Relaxed point defects in Ag2CdSiS4 (Pmn21)

Each is one defect in a periodic cell, named by the atoms that it adds and removes. Nearby atoms may have rearranged, and its site needn't be the most stable one. Unless it was free, the lattice is the bulk crystal's, which may come from another functional.

Ti in place of one Ag atom (Ag11Cd6S24Si6Ti, charge +3), loosely relaxed in r2SCAN:
48
Lattice="0 7.0444 -6.6069 7.648 0 -6.6069 -7.648 -7.0444 -6.6069" pbc="T T T"
S 0.001 -2.161 -17.78
Ag -2.055 -1.281 -16.505
S 3.782 2.111 -14.58
S -0.06 2.741 -14.074
S 0.187 -4.377 -14.012
S -1.665 -1.297 -14.028
S 1.78 -1.221 -14.041
Cd 3.789 4.375 -13.356
Cd -3.714 -2.65 -13.307
Si 0.086 -2.238 -13.268
Ag 1.791 1.248 -13.202
Ag -1.92 1.252 -13.227
S 0.071 -2.195 -11.168
S -5.556 1.267 -11.007
S 3.797 4.24 -10.781
S -2.141 -5.862 -10.679
S -3.865 -2.795 -10.741
S -2.073 1.165 -10.748
S 2.095 1.201 -10.711
S 5.536 1.184 -10.738
Si -3.896 -4.81 -10.12
Si -3.742 2.284 -10.075
Cd 0.024 2.573 -10.076
Cd -0.131 -4.408 -9.996
Si 3.821 2.259 -10.023
Ag -1.979 -1.261 -9.918
Ag -5.67 -1.135 -9.926
Ag 2.023 5.796 -9.896
Ag 2.04 -1.158 -9.837
S 3.832 2.177 -7.871
S -3.948 -4.868 -7.834
S 0.065 2.885 -7.493
S 1.736 -1.268 -7.373
S -1.701 -1.188 -7.432
S 5.855 -1.191 -7.393
S 1.721 6.01 -7.352
Ti -5.724 -5.814 -6.736
Cd -3.739 -2.437 -6.65
Si -0.009 -2.287 -6.697
Ag 1.756 1.177 -6.662
Si -0.089 4.823 -6.682
Ag 5.881 1.237 -6.647
Ag -1.768 1.297 -6.647
S -0.025 -2.21 -4.57
S -3.855 -2.78 -4.152
S 2.041 1.17 -4.126
Cd -0.057 2.547 -3.601
Ag -2.026 -1.232 -3.296

Ti in place of one Ag atom (Ag11Cd6S24Si6Ti, charge +1, atomic moments summing to 1.6 μB), relaxed in r2SCAN:
48
Lattice="0 7.0444 -6.6069 7.648 0 -6.6069 -7.648 -7.0444 -6.6069" pbc="T T T"
Ag -2.053 -1.265 -16.518
S 3.779 2.164 -14.546
S 0.047 -4.285 -14.086
S -0.024 2.783 -14.105
S -1.71 -1.243 -14.028
S 1.75 -1.206 -14.024
Cd 3.814 4.422 -13.367
Cd -3.778 -2.613 -13.334
Si 0.033 -2.249 -13.313
Ag -1.82 1.222 -13.196
Ag 1.768 1.243 -13.198
S 0.026 -2.209 -11.196
S -5.553 1.238 -10.852
S -3.847 -2.793 -10.769
S 3.793 4.236 -10.798
S -2.114 -5.854 -10.693
S -2.085 1.187 -10.713
S 2.085 1.197 -10.707
S 5.536 1.194 -10.731
Si -3.849 -4.784 -10.054
Si -3.804 2.276 -10.059
Cd 0.003 2.575 -10.064
Cd -0.025 -4.466 -10.048
Si 3.812 2.259 -10.027
Ag -1.997 -1.254 -9.906
Ag -5.637 -1.158 -9.921
Ag 2.026 -1.21 -9.883
Ag 2.021 5.82 -9.891
S -3.829 -4.822 -7.869
S 3.82 2.194 -7.889
S 0.026 2.813 -7.488
S -1.711 -1.19 -7.417
S 1.741 -1.228 -7.396
S 5.901 -1.207 -7.394
S 1.737 5.851 -7.376
Ti -5.774 -5.823 -6.764
Cd -3.778 -2.51 -6.716
Si 0.004 -2.273 -6.719
Si -0.035 4.775 -6.695
Ag 1.79 1.206 -6.611
Ag 5.84 1.236 -6.615
Ag -1.814 1.27 -6.635
S 0 -2.212 -4.589
S -0.001 4.856 -4.572
S -3.822 -2.78 -4.175
S 2.063 1.203 -4.088
Cd -0.055 2.575 -3.497
Ag -1.995 -1.227 -3.289

Ti in place of one Ag atom (Ag11Cd6S24Si6Ti, charge -1, atomic moments summing to 1.5 μB), loosely relaxed in r2SCAN:
48
Lattice="0 7.0444 -6.6069 7.648 0 -6.6069 -7.648 -7.0444 -6.6069" pbc="T T T"
S -0.011 -2.14 -17.783
Ag -2.098 -1.291 -16.501
S 3.744 2.125 -14.573
S -0.026 2.836 -14.151
S 0.003 -4.168 -14.12
S -1.672 -1.164 -14.025
S 1.816 -1.169 -14.02
Cd -3.757 -2.619 -13.358
Cd 3.817 4.378 -13.358
Si 0.064 -2.162 -13.306
Ag -1.76 1.261 -13.184
Ag 1.711 1.269 -13.202
S 0.031 -2.172 -11.184
S -5.555 1.214 -10.937
S 5.532 1.173 -10.767
S 3.776 4.186 -10.774
S -2.163 -5.891 -10.675
S -3.861 -2.829 -10.744
S -2.042 1.184 -10.703
S 2.077 1.173 -10.707
Cd -0.027 -4.509 -10.133
Si -3.812 2.219 -10.089
Cd 0.021 2.6 -10.051
Si -3.88 -4.813 -10.006
Si 3.815 2.203 -10.007
Ag -2.036 -1.268 -9.905
Ag 2.054 -1.241 -9.876
Ag -5.603 -1.133 -9.927
Ag 2.061 5.816 -9.845
S 3.885 2.108 -7.876
S -3.881 -4.894 -7.819
S 0.025 2.831 -7.47
S -1.716 -1.183 -7.401
S 1.754 -1.197 -7.388
S 5.881 -1.226 -7.406
S 1.727 5.88 -7.344
Ti -5.949 -5.798 -6.803
Cd -3.771 -2.575 -6.728
Si 0.018 -2.244 -6.722
Ag -1.833 1.287 -6.668
Si -0.032 4.813 -6.69
Ag 1.827 1.249 -6.593
Ag 5.979 1.205 -6.58
S 0.027 -2.182 -4.587
S -3.803 -2.818 -4.179
S 2.02 1.195 -4.069
Cd -0.082 2.613 -3.502
Ag -1.991 -1.235 -3.298

Ti in place of one Ag atom (Ag11Cd6S24Si6Ti, charge -3), loosely relaxed in r2SCAN:
48
Lattice="0 7.0444 -6.6069 7.648 0 -6.6069 -7.648 -7.0444 -6.6069" pbc="T T T"
Ag -2.334 -1.349 -16.321
S 3.649 2.005 -14.676
S -0.012 2.887 -14.296
S 0.122 -3.902 -14.152
S 1.797 -0.955 -14
S 5.812 5.536 -14.006
S -1.785 -1.066 -13.908
Si 0.009 -1.938 -13.298
Cd 3.834 4.189 -13.343
Ag -1.677 1.363 -13.219
Ag 1.511 1.428 -13.003
S 0.045 -1.985 -11.192
S -4.803 0.648 -11.178
S 7.42 4.941 -11.107
Cd -0.032 -4.699 -10.856
S -3.905 -2.862 -10.802
S 3.706 4.037 -10.784
S 5.591 1.071 -10.727
S -1.697 1.271 -10.65
S -2.382 -5.972 -10.577
S 2.13 1.078 -10.597
Si -3.599 2.076 -10.162
Si -4.016 -4.796 -9.994
Ag -2.072 -1.292 -9.965
Ag -5.797 -1.375 -9.869
Si 3.894 2.089 -9.926
Ag 2.077 -1.366 -9.766
Cd 0.239 2.724 -9.832
Ag 2.4 5.855 -9.378
S -4.012 -4.778 -7.785
S 4.117 2.023 -7.838
S 1.014 6.966 -7.508
S -1.683 -1.199 -7.421
S 1.812 -1.263 -7.298
S -0.07 2.609 -7.328
Cd 2.997 4.448 -7.042
Cd -3.814 -2.441 -6.811
Si 0.035 -2.302 -6.698
Ag 1.98 1.287 -6.651
Si 0.199 4.771 -6.672
Ag -2.033 1.233 -6.636
Ag 6.316 0.89 -6.46
Ti -5.992 -5.394 -6.374
S 0.09 -2.163 -4.565
S -3.887 -2.969 -4.267
S 1.913 1.199 -4.075
Cd -0.086 2.652 -3.489
Ag -2.03 -1.428 -3.273

Ti in place of one Ag atom (Ag11Cd6S24Si6Ti, charge -2, atomic moments summing to 0.8 μB), loosely relaxed in r2SCAN:
48
Lattice="0 7.0444 -6.6069 7.648 0 -6.6069 -7.648 -7.0444 -6.6069" pbc="T T T"
S -0.112 -2.013 -17.743
Ag -2.219 -1.347 -16.32
S 3.673 2.08 -14.627
S -0.071 2.88 -14.315
S 0.114 -4.016 -14.156
S 5.932 5.661 -13.967
S -1.902 -1.196 -13.867
S 1.701 -1.021 -13.943
Cd 3.883 4.338 -13.401
Si -0.078 -2.049 -13.272
Ag -1.728 1.284 -13.257
Ag 1.504 1.416 -13.087
S 0.005 -2.149 -11.169
S -4.82 0.692 -11.073
Cd -0.085 -4.83 -10.833
S 3.764 4.104 -10.79
S 2.146 1.108 -10.653
S 5.6 1.135 -10.709
S -1.721 1.286 -10.669
S -2.424 -6.022 -10.604
S -3.789 -2.844 -10.643
Si -3.588 2.141 -10.121
Si -4.003 -4.818 -9.947
Ag -1.96 -1.19 -9.893
Si 3.879 2.142 -9.946
Cd 0.244 2.712 -9.915
Ag -5.731 -1.382 -9.786
Ag 2.029 -1.353 -9.838
Ag 2.313 5.806 -9.689
S -4.049 -4.837 -7.76
S 4.039 2.117 -7.841
S 1.231 6.685 -7.654
S 1.782 -1.255 -7.356
S -1.717 -1.17 -7.371
S -0.074 2.751 -7.409
Cd -3.842 -2.477 -6.815
Si 0.009 -2.303 -6.727
Ag 1.878 1.255 -6.706
Si 0.337 4.826 -6.662
Ag 6.176 1.071 -6.573
Ag -1.992 1.287 -6.623
Cd 2.942 4.236 -6.582
Ti -6.016 -5.544 -6.351
S 0.084 -2.163 -4.592
S -3.838 -2.915 -4.248
S 1.907 1.273 -4.124
Cd -0.086 2.72 -3.518
Ag -1.982 -1.374 -3.238

Ti in place of one Ag atom (Ag11Cd6S24Si6Ti, atomic moments summing to 2.1 μB), loosely relaxed in r2SCAN:
48
Lattice="0 7.0444 -6.6069 7.648 0 -6.6069 -7.648 -7.0444 -6.6069" pbc="T T T"
Ag -2.07 -1.271 -16.509
S 3.76 2.156 -14.559
S 0.003 -4.21 -14.121
S -0.026 2.806 -14.124
S -1.706 -1.208 -14.018
S 1.771 -1.181 -14.025
Cd 3.825 4.407 -13.361
Cd -3.77 -2.636 -13.339
Si 0.041 -2.206 -13.308
Ag -1.801 1.235 -13.194
Ag 1.746 1.259 -13.2
S 0.026 -2.196 -11.187
S 7.641 4.878 -11.182
S -5.566 1.227 -10.912
S 3.786 4.216 -10.783
S -2.127 -5.863 -10.681
S -3.85 -2.803 -10.75
S -2.063 1.191 -10.712
S 2.084 1.19 -10.705
S 5.536 1.184 -10.748
Cd -0.009 -4.493 -10.087
Si -3.819 2.241 -10.078
Cd 0.01 2.588 -10.055
Si -3.854 -4.791 -10.022
Si 3.818 2.236 -10.015
Ag -2.008 -1.252 -9.901
Ag 2.041 -1.225 -9.882
Ag -5.626 -1.135 -9.929
Ag 2.038 5.823 -9.853
S 3.864 2.137 -7.88
S -3.86 -4.854 -7.845
S 0.021 2.811 -7.476
S -1.719 -1.194 -7.404
S 1.747 -1.215 -7.392
S 5.906 -1.222 -7.407
S 1.753 5.858 -7.344
Ti -5.906 -5.804 -6.804
Cd -3.791 -2.544 -6.721
Si 0.01 -2.262 -6.72
Ag -1.834 1.271 -6.65
Si -0.018 4.788 -6.697
Ag 1.81 1.222 -6.603
Ag 5.926 1.212 -6.593
S 0.018 -2.199 -4.588
S -3.81 -2.801 -4.177
S 2.056 1.201 -4.077
Cd -0.061 2.594 -3.508
Ag -1.994 -1.232 -3.297

Ti in place of one Ag atom (Ag11Cd6S24Si6Ti, charge +2, atomic moments summing to 0.8 μB), relaxed in r2SCAN:
48
Lattice="0 7.0444 -6.6069 7.648 0 -6.6069 -7.648 -7.0444 -6.6069" pbc="T T T"
Ag -2.058 -1.269 -16.508
S 3.783 2.132 -14.574
S 0.132 -4.321 -14.054
S -0.057 2.758 -14.082
S -1.683 -1.276 -14.026
S 1.771 -1.199 -14.034
Cd 3.815 4.39 -13.36
Cd -3.731 -2.649 -13.314
Si 0.073 -2.236 -13.289
Ag -1.92 1.245 -13.229
Ag 1.782 1.261 -13.197
S 0.056 -2.199 -11.18
S -5.578 1.27 -10.936
S -3.865 -2.793 -10.751
S 3.797 4.234 -10.785
S -2.137 -5.852 -10.679
S -2.086 1.165 -10.744
S 2.092 1.195 -10.707
S 5.535 1.184 -10.738
Si -3.887 -4.796 -10.08
Si -3.778 2.269 -10.079
Cd 0.008 2.565 -10.079
Cd -0.087 -4.433 -10.015
Si 3.819 2.254 -10.021
Ag -1.985 -1.266 -9.915
Ag 2.042 -1.184 -9.856
Ag -5.674 -1.139 -9.926
Ag 2.022 5.804 -9.885
S -3.931 -4.804 -7.853
S 3.831 2.171 -7.876
S 0.058 2.853 -7.5
S 1.747 -1.26 -7.38
S -1.694 -1.179 -7.428
S 5.894 -1.196 -7.392
S 1.759 5.916 -7.339
Ti -5.76 -5.821 -6.753
Cd -3.749 -2.446 -6.679
Si 0.001 -2.284 -6.706
Si -0.049 4.799 -6.689
Ag 1.767 1.179 -6.641
Ag 5.885 1.242 -6.633
Ag -1.776 1.292 -6.645
S -0.012 -2.213 -4.577
S -0.005 4.863 -4.568
S -3.836 -2.786 -4.166
S 2.045 1.181 -4.107
Cd -0.058 2.55 -3.553
Ag -2.016 -1.232 -3.291

Ta in place of one Ag atom (Ag11Cd6S24Si6Ta, charge +4), relaxed in r2SCAN:
48
Lattice="0 7.0444 -6.6069 7.648 0 -6.6069 -7.648 -7.0444 -6.6069" pbc="T T T"
S -0.013 -2.137 -17.787
Ag -2.058 -1.273 -16.488
S 3.797 2.077 -14.567
S -0.058 2.735 -14.059
S 0.162 -4.388 -14.006
S -1.649 -1.275 -14.023
S 1.797 -1.22 -14.042
Cd -3.613 -2.716 -13.306
Cd 3.769 4.334 -13.338
Si 0.098 -2.186 -13.243
Ag -1.917 1.287 -13.199
Ag 1.798 1.252 -13.203
S 0.114 -2.177 -11.153
S -5.551 1.262 -11.023
S -3.853 -2.78 -10.753
S 3.822 4.232 -10.772
S -2.14 -5.869 -10.694
S -2.052 1.153 -10.738
S 2.092 1.202 -10.718
S 5.517 1.158 -10.748
Si -3.895 -4.807 -10.201
Cd 0.039 2.574 -10.076
Cd -0.227 -4.344 -9.958
Si -3.683 2.295 -10.042
Si 3.818 2.251 -10.024
Ag 2.027 5.769 -9.955
Ag -1.945 -1.272 -9.917
Ag -5.691 -1.188 -9.912
Ag 2.052 -1.114 -9.788
S 3.814 2.146 -7.871
S -3.93 -4.86 -7.83
S 0.085 2.9 -7.496
S -1.681 -1.179 -7.439
S 5.809 -1.203 -7.4
S 1.678 6.049 -7.4
S 1.744 -1.284 -7.344
Ta -5.742 -5.804 -6.738
Si -0.009 -2.289 -6.679
Ag 1.732 1.15 -6.675
Ag 5.868 1.208 -6.676
Si -0.154 4.817 -6.677
Cd -3.709 -2.354 -6.583
Ag -1.726 1.302 -6.649
S -0.05 -2.211 -4.556
S -3.886 -2.785 -4.116
S 2.037 1.164 -4.128
Cd -0.084 2.533 -3.747
Ag -2.049 -1.243 -3.297

Ta in place of one Ag atom (Ag11Cd6S24Si6Ta, charge +2, atomic moments summing to 1.3 μB), loosely relaxed in r2SCAN:
48
Lattice="0 7.0444 -6.6069 7.648 0 -6.6069 -7.648 -7.0444 -6.6069" pbc="T T T"
S -0.011 -2.167 -17.771
Ag -2.079 -1.263 -16.517
S 3.767 2.123 -14.576
S 0.086 -4.319 -14.086
S -0.03 2.773 -14.103
S -1.694 -1.263 -14.035
S 1.767 -1.204 -14.031
Cd 3.788 4.376 -13.362
Cd -3.746 -2.628 -13.316
Si 0.057 -2.222 -13.296
Ag -1.805 1.214 -13.197
Ag 1.769 1.254 -13.179
S 0.051 -2.21 -11.191
S -5.56 1.233 -10.929
S -3.853 -2.788 -10.752
S 5.519 1.18 -10.751
S 3.789 4.229 -10.791
S -2.131 -5.853 -10.684
S -2.08 1.173 -10.726
S 2.083 1.192 -10.696
Si -3.876 -4.79 -10.081
Si -3.775 2.285 -10.077
Cd 0.006 2.57 -10.065
Cd -0.071 -4.448 -10.031
Si 3.81 2.253 -10.021
Ag -1.978 -1.261 -9.91
Ag -5.654 -1.162 -9.917
Ag 2.033 -1.195 -9.855
Ag 2.028 5.811 -9.899
S 3.833 2.191 -7.876
S -3.85 -4.836 -7.833
S 0.062 2.851 -7.484
S -1.701 -1.185 -7.424
S 1.743 -1.242 -7.381
S 5.865 -1.215 -7.39
S 1.72 5.937 -7.362
Ta -5.755 -5.792 -6.77
Cd -3.754 -2.461 -6.677
Si 0.003 -2.277 -6.71
Ag -1.785 1.289 -6.662
Si -0.073 4.796 -6.675
Ag 1.789 1.189 -6.623
Ag 5.866 1.211 -6.629
S -0.007 -2.218 -4.581
S -3.83 -2.773 -4.162
S 2.042 1.194 -4.087
Cd -0.085 2.562 -3.574
Ag -1.991 -1.226 -3.288

Ta in place of one Ag atom (Ag11Cd6S24Si6Ta), loosely relaxed in r2SCAN:
48
Lattice="0 7.0444 -6.6069 7.648 0 -6.6069 -7.648 -7.0444 -6.6069" pbc="T T T"
Ag -2.25 -1.276 -16.42
S 3.762 2.042 -14.584
S 0.158 -4.044 -14.123
S 5.776 5.72 -14.074
S -1.797 -1.121 -13.965
S 1.725 -1 -13.937
Cd 3.726 4.299 -13.365
Cd -3.861 -2.572 -13.276
Si -0.008 -2.049 -13.263
Ag -1.784 1.418 -13.246
Ag 1.555 1.47 -13.103
S -0.058 -2.089 -11.166
S -4.836 0.639 -11.066
S 7.469 4.889 -11.148
Cd 0.063 -4.684 -10.835
S 3.706 4.178 -10.768
S -3.933 -2.837 -10.687
S 5.536 1.152 -10.727
S -1.77 1.272 -10.687
S -2.294 -5.916 -10.628
S 2.125 1.156 -10.646
Si -3.605 2.149 -10.083
Si -3.98 -4.846 -9.994
Si 3.848 2.215 -9.955
Cd 0.198 2.711 -9.969
Ag -2.062 -1.212 -9.873
Ag -5.847 -1.33 -9.776
Ag 1.985 -1.267 -9.828
Ag 2.013 5.816 -9.774
S -4.143 -4.886 -7.752
S 4.042 2.193 -7.825
S -0.07 -4.155 -7.732
S 1.736 -1.221 -7.352
S -1.759 -1.145 -7.372
S 0.155 2.845 -7.404
S 1.644 6.03 -7.232
Cd -3.846 -2.507 -6.792
Si -0.035 -2.283 -6.751
Si -0.118 4.817 -6.666
Ag 2.016 1.226 -6.593
Ag -1.779 1.349 -6.645
Ag 6.339 1.005 -6.523
Ta -5.993 -5.754 -6.4
S -0.037 -2.157 -4.604
S -4 -2.959 -4.238
S 1.921 1.176 -4.064
Cd -0.113 2.6 -3.48
Ag -2.175 -1.368 -3.391

Ta in place of one Ag atom (Ag11Cd6S24Si6Ta, charge -2, atomic moments summing to 1.2 μB), loosely relaxed in r2SCAN:
48
Lattice="0 7.0444 -6.6069 7.648 0 -6.6069 -7.648 -7.0444 -6.6069" pbc="T T T"
S 1.194 0.693 -18.215
Ag -1.625 -1.08 -16.635
S 3.931 2.382 -14.379
S 0.142 -3.962 -14.083
S 1.796 -0.948 -14.081
S -0.054 2.809 -14.092
S -1.663 -1.064 -14.023
S 5.923 5.71 -13.925
Cd -3.539 -2.682 -13.294
Si 0.111 -2.026 -13.265
Ag -1.969 1.375 -13.183
Ag 1.906 1.478 -13.142
Cd 3.784 4.511 -13.081
Ag -1.321 -5.969 -12.987
S 0.02 -2.019 -11.14
S 5.32 1.13 -10.904
S -3.858 -2.707 -10.751
S -2.468 1.341 -10.719
S 1.972 1.365 -10.624
S 3.86 4.352 -10.559
S -1.903 -5.615 -10.541
Cd -0.301 2.587 -10.165
Si -3.757 -4.74 -10.098
Cd 0.699 -4.343 -10.07
Ag -6.006 -1.347 -9.995
Ag -2.067 -1.044 -9.975
Si 3.795 2.306 -9.985
Ag 2.069 -1.085 -9.899
Si -4.218 2.494 -9.899
Ag 2.012 6.062 -9.818
S -4.027 -4.789 -7.907
S 4.103 2.111 -7.881
S 0.097 2.695 -7.63
S -1.721 -1.213 -7.452
S 1.748 -1.218 -7.395
S 1.838 5.554 -7.38
Ta -6.038 -6.1 -7.234
Cd -3.88 -2.477 -6.767
Ag 1.985 1.283 -6.751
Si 0.001 -2.259 -6.724
Ag -1.698 1.221 -6.73
Si -0.027 4.572 -6.634
S 0.051 -2.155 -4.596
S -0.102 4.264 -4.587
S 2.254 1.245 -4.278
S -3.794 -2.604 -4.218
Ag -1.981 -1.255 -3.204
Cd -0.292 1.099 -2.745

Ta in place of one Ag atom (Ag11Cd6S24Si6Ta, charge -3, atomic moments summing to 1.9 μB), loosely relaxed in r2SCAN:
48
Lattice="0 7.0444 -6.6069 7.648 0 -6.6069 -7.648 -7.0444 -6.6069" pbc="T T T"
Ag -1.62 -1.172 -16.572
S 3.9 2.548 -14.335
S -0.041 2.736 -14.106
S -0.032 -4.026 -13.999
S 1.831 -1.081 -14.008
S -1.685 -1.073 -13.949
S 5.99 5.773 -13.749
Cd -3.623 -2.703 -13.307
Si 0.076 -2.064 -13.214
Ag -2.051 1.424 -13.21
Ag 1.951 1.372 -13.185
Cd 3.763 4.683 -12.952
Ag -1.532 -5.839 -12.914
S -6.294 0.542 -11.55
S 0.053 -2.044 -11.096
S 5.194 1.189 -10.932
S -3.798 -2.821 -10.758
S -2.57 1.373 -10.714
S 1.896 1.398 -10.645
S 3.735 4.435 -10.452
S -1.595 -5.62 -10.384
Si -3.553 -4.864 -10.154
Cd -0.376 2.544 -10.163
Cd 0.866 -4.407 -10.111
Ag 2.17 -1.044 -10.052
Ag -2.104 -1.033 -10.037
Si 3.72 2.371 -9.998
Ag -5.897 -1.357 -9.937
Si -4.163 2.715 -9.852
S -4.163 -4.941 -7.996
S 4.002 2.085 -7.898
S -0.134 2.644 -7.586
S -1.763 -1.35 -7.501
S 1.702 -1.258 -7.485
S 1.766 5.461 -7.408
Ta -6.227 -6.115 -7.236
Ag 1.744 1.261 -6.871
Si 0.003 -2.331 -6.763
Ag -1.961 1.016 -6.761
Cd -3.854 -2.693 -6.654
Si -0.004 4.514 -6.568
S 2.951 0.862 -4.691
S 0.083 -2.268 -4.649
S -0.047 4.147 -4.484
S -3.514 -2.434 -4.091
Ag 1.392 -0.562 -3.187
Cd -0.031 1.741 -3.245
Ag -1.501 -0.841 -3.017

Ta in place of one Ag atom (Ag11Cd6S24Si6Ta, charge -1, atomic moments summing to 0.6 μB), loosely relaxed in r2SCAN:
48
Lattice="0 7.0444 -6.6069 7.648 0 -6.6069 -7.648 -7.0444 -6.6069" pbc="T T T"
Ag -2.345 -1.286 -16.403
S 3.778 2.056 -14.612
S 0.084 -4.091 -14.074
S -1.812 -1.128 -13.965
S 1.711 -1.018 -13.978
Cd 3.789 4.327 -13.424
Cd -3.941 -2.537 -13.296
Si -0.022 -2.079 -13.285
Ag -1.751 1.388 -13.25
Ag 1.563 1.447 -13.155
Ag -1.082 -6.225 -12.828
S -0.038 -2.028 -11.188
S 7.403 4.889 -11.163
S -4.688 0.484 -11.06
S 3.667 4.188 -10.834
S -3.952 -2.886 -10.696
S 2.11 1.18 -10.683
S 5.526 1.165 -10.747
S -1.671 1.314 -10.682
Cd 0.179 -4.653 -10.648
S -2.292 -5.917 -10.541
Si -3.569 2.076 -10.122
Si -4.009 -4.887 -9.985
Si 3.832 2.235 -9.989
Cd 0.247 2.804 -9.955
Ag 2.063 -1.263 -9.894
Ag -2.085 -1.217 -9.944
Ag -5.902 -1.403 -9.809
Ag 1.975 5.783 -9.736
S 4.027 2.238 -7.873
S -4.135 -4.876 -7.751
S -0.067 -4.135 -7.741
S 5.804 -1.275 -7.519
S 1.759 -1.208 -7.402
S -1.737 -1.102 -7.432
S 0.177 2.885 -7.403
S 1.643 6.1 -7.247
Cd -3.824 -2.481 -6.888
Si -0.023 -2.244 -6.79
Ag -1.764 1.399 -6.653
Si -0.081 4.879 -6.68
Ag 2.051 1.234 -6.597
Ta -5.925 -5.652 -6.252
S -0.075 -2.096 -4.648
S -4.044 -3.053 -4.335
S 1.884 1.16 -4.073
Ag -2.296 -1.389 -3.447
Cd -0.117 2.614 -3.414

Ta in place of one Ag atom (Ag11Cd6S24Si6Ta, charge +1, atomic moments summing to 1.9 μB), loosely relaxed in r2SCAN:
48
Lattice="0 7.0444 -6.6069 7.648 0 -6.6069 -7.648 -7.0444 -6.6069" pbc="T T T"
Ag -2.067 -1.248 -16.518
S 3.731 2.157 -14.593
S 0.154 -4.251 -14.058
S -0.043 2.799 -14.126
S -1.706 -1.192 -14.029
S 1.773 -1.124 -14.038
S 5.911 5.806 -13.994
Cd 3.806 4.391 -13.359
Cd -3.635 -2.689 -13.27
Si 0.061 -2.178 -13.331
Ag -1.86 1.285 -13.23
Ag 1.733 1.294 -13.154
S 0.035 -2.172 -11.208
S -5.583 1.272 -10.977
S 3.796 4.229 -10.779
S -2.138 -5.831 -10.678
S -3.863 -2.784 -10.724
S -2.106 1.204 -10.742
S 2.08 1.204 -10.671
S 5.535 1.193 -10.736
Cd -0.032 -4.442 -10.082
Si -3.82 2.308 -10.105
Cd -0.019 2.572 -10.053
Si -3.884 -4.784 -10.021
Si 3.82 2.251 -10.003
Ag -1.986 -1.228 -9.921
Ag 2.021 -1.211 -9.86
Ag -5.649 -1.095 -9.94
Ag 2.03 5.837 -9.889
S 3.891 2.146 -7.864
S -3.949 -4.813 -7.813
S -0.003 2.751 -7.467
S -1.705 -1.181 -7.428
S 1.753 -1.23 -7.375
S 1.796 5.682 -7.376
Ta -5.847 -6.037 -6.849
Cd -3.797 -2.483 -6.731
Si 0.002 -2.264 -6.719
Si -0.051 4.709 -6.676
Ag 1.833 1.216 -6.615
Ag 6.017 1.203 -6.62
Ag -1.891 1.258 -6.643
S 0.006 -2.216 -4.586
S -0.007 4.85 -4.561
S -3.822 -2.745 -4.193
S 2.037 1.208 -4.08
Cd -0.074 2.582 -3.454
Ag -1.979 -1.224 -3.286

Ta in place of one Ag atom (Ag11Cd6S24Si6Ta, charge +3, atomic moments summing to 0.7 μB), loosely relaxed in r2SCAN:
48
Lattice="0 7.0444 -6.6069 7.648 0 -6.6069 -7.648 -7.0444 -6.6069" pbc="T T T"
Ag -2.068 -1.263 -16.495
S 3.787 2.099 -14.581
S -0.064 2.75 -14.072
S 0.15 -4.346 -14.033
S -1.662 -1.273 -14.025
S 1.791 -1.193 -14.04
Cd -3.667 -2.683 -13.309
Si 0.095 -2.2 -13.267
Cd 3.798 4.356 -13.349
Ag -1.926 1.264 -13.22
Ag 1.787 1.275 -13.193
S 0.094 -2.182 -11.168
S 7.632 4.887 -11.181
S -5.603 1.282 -10.996
S -3.861 -2.788 -10.752
S 3.813 4.227 -10.774
S -2.148 -5.856 -10.683
S -2.084 1.147 -10.748
S 2.09 1.197 -10.708
S 5.516 1.157 -10.75
Si -3.902 -4.8 -10.123
Si -3.745 2.271 -10.073
Cd 0.011 2.559 -10.083
Cd -0.166 -4.385 -9.989
Si 3.817 2.246 -10.017
Ag -1.959 -1.284 -9.913
Ag -5.692 -1.183 -9.916
Ag 2.026 5.779 -9.914
Ag 2.054 -1.149 -9.814
S 3.832 2.153 -7.869
S -3.949 -4.806 -7.835
S 0.088 2.879 -7.501
S 1.752 -1.271 -7.355
S -1.683 -1.172 -7.432
S 5.864 -1.202 -7.4
S 1.762 5.974 -7.338
Ta -5.745 -5.797 -6.758
Si -0.001 -2.286 -6.693
Ag 5.896 1.217 -6.651
Ag -1.737 1.304 -6.654
Si -0.084 4.813 -6.689
Cd -3.728 -2.388 -6.631
Ag 1.757 1.166 -6.644
S -0.029 -2.216 -4.566
S -3.865 -2.791 -4.145
S 2.03 1.166 -4.098
Cd -0.086 2.533 -3.686
Ag -2.036 -1.249 -3.294

Ta in place of one Ag atom (Ag11Cd6S24Si6Ta, charge -4), loosely relaxed in r2SCAN:
48
Lattice="0 7.0444 -6.6069 7.648 0 -6.6069 -7.648 -7.0444 -6.6069" pbc="T T T"
Ag -2.179 -0.83 -16.942
Cd 0.228 1.762 -15.775
S -0.816 -0.839 -14.626
S 0.493 -4.214 -14.526
Cd -3.386 -1.293 -14.154
S 3.884 2.173 -14.135
S 2.286 -1.206 -13.752
Si 0.403 -2.178 -13.559
Cd 3.55 4.521 -13.446
Ag -0.973 -5.882 -13.126
S -0.352 2.684 -12.998
Ag 1.844 1.324 -12.882
Ag -3.399 0.58 -12.166
S -6.395 0.712 -11.791
S -0.195 -2.586 -11.629
S 7.45 4.875 -11.327
S -2.174 -5.456 -10.944
S -4.082 -2.501 -10.945
S 3.773 4.312 -10.939
S 5.488 1.146 -10.522
Si -3.931 -4.481 -10.313
S -1.736 1.043 -10.246
S 2.156 1.321 -10.241
Cd 0.09 2.896 -10.202
Ag -1.914 -1.504 -10.028
Si 3.894 2.464 -9.887
Ag 2.693 6.393 -9.816
Ag 1.401 -2.894 -9.722
Si -3.738 1.686 -9.662
Ag -5.031 -0.449 -9.638
S -3.769 -4.858 -8.148
S 4.308 2.972 -7.874
S 1.286 5.58 -7.756
S 1.488 -1.399 -7.626
S 5.546 -1.09 -7.463
S -0.3 2.774 -7.506
Ta -5.658 -6.265 -7.285
S -1.783 -1.402 -7.35
Ag 2.122 2.537 -6.872
Si -0.453 4.77 -6.793
Cd -3.616 -2.957 -6.473
Si -0.051 -2.285 -6.457
Ag -1.869 0.935 -6.416
S 2.068 1.432 -4.527
S 0.212 -1.667 -4.421
S -3.872 -3.316 -3.966
Cd -0.098 2.576 -3.772
Ag -2.04 -1.712 -3.336
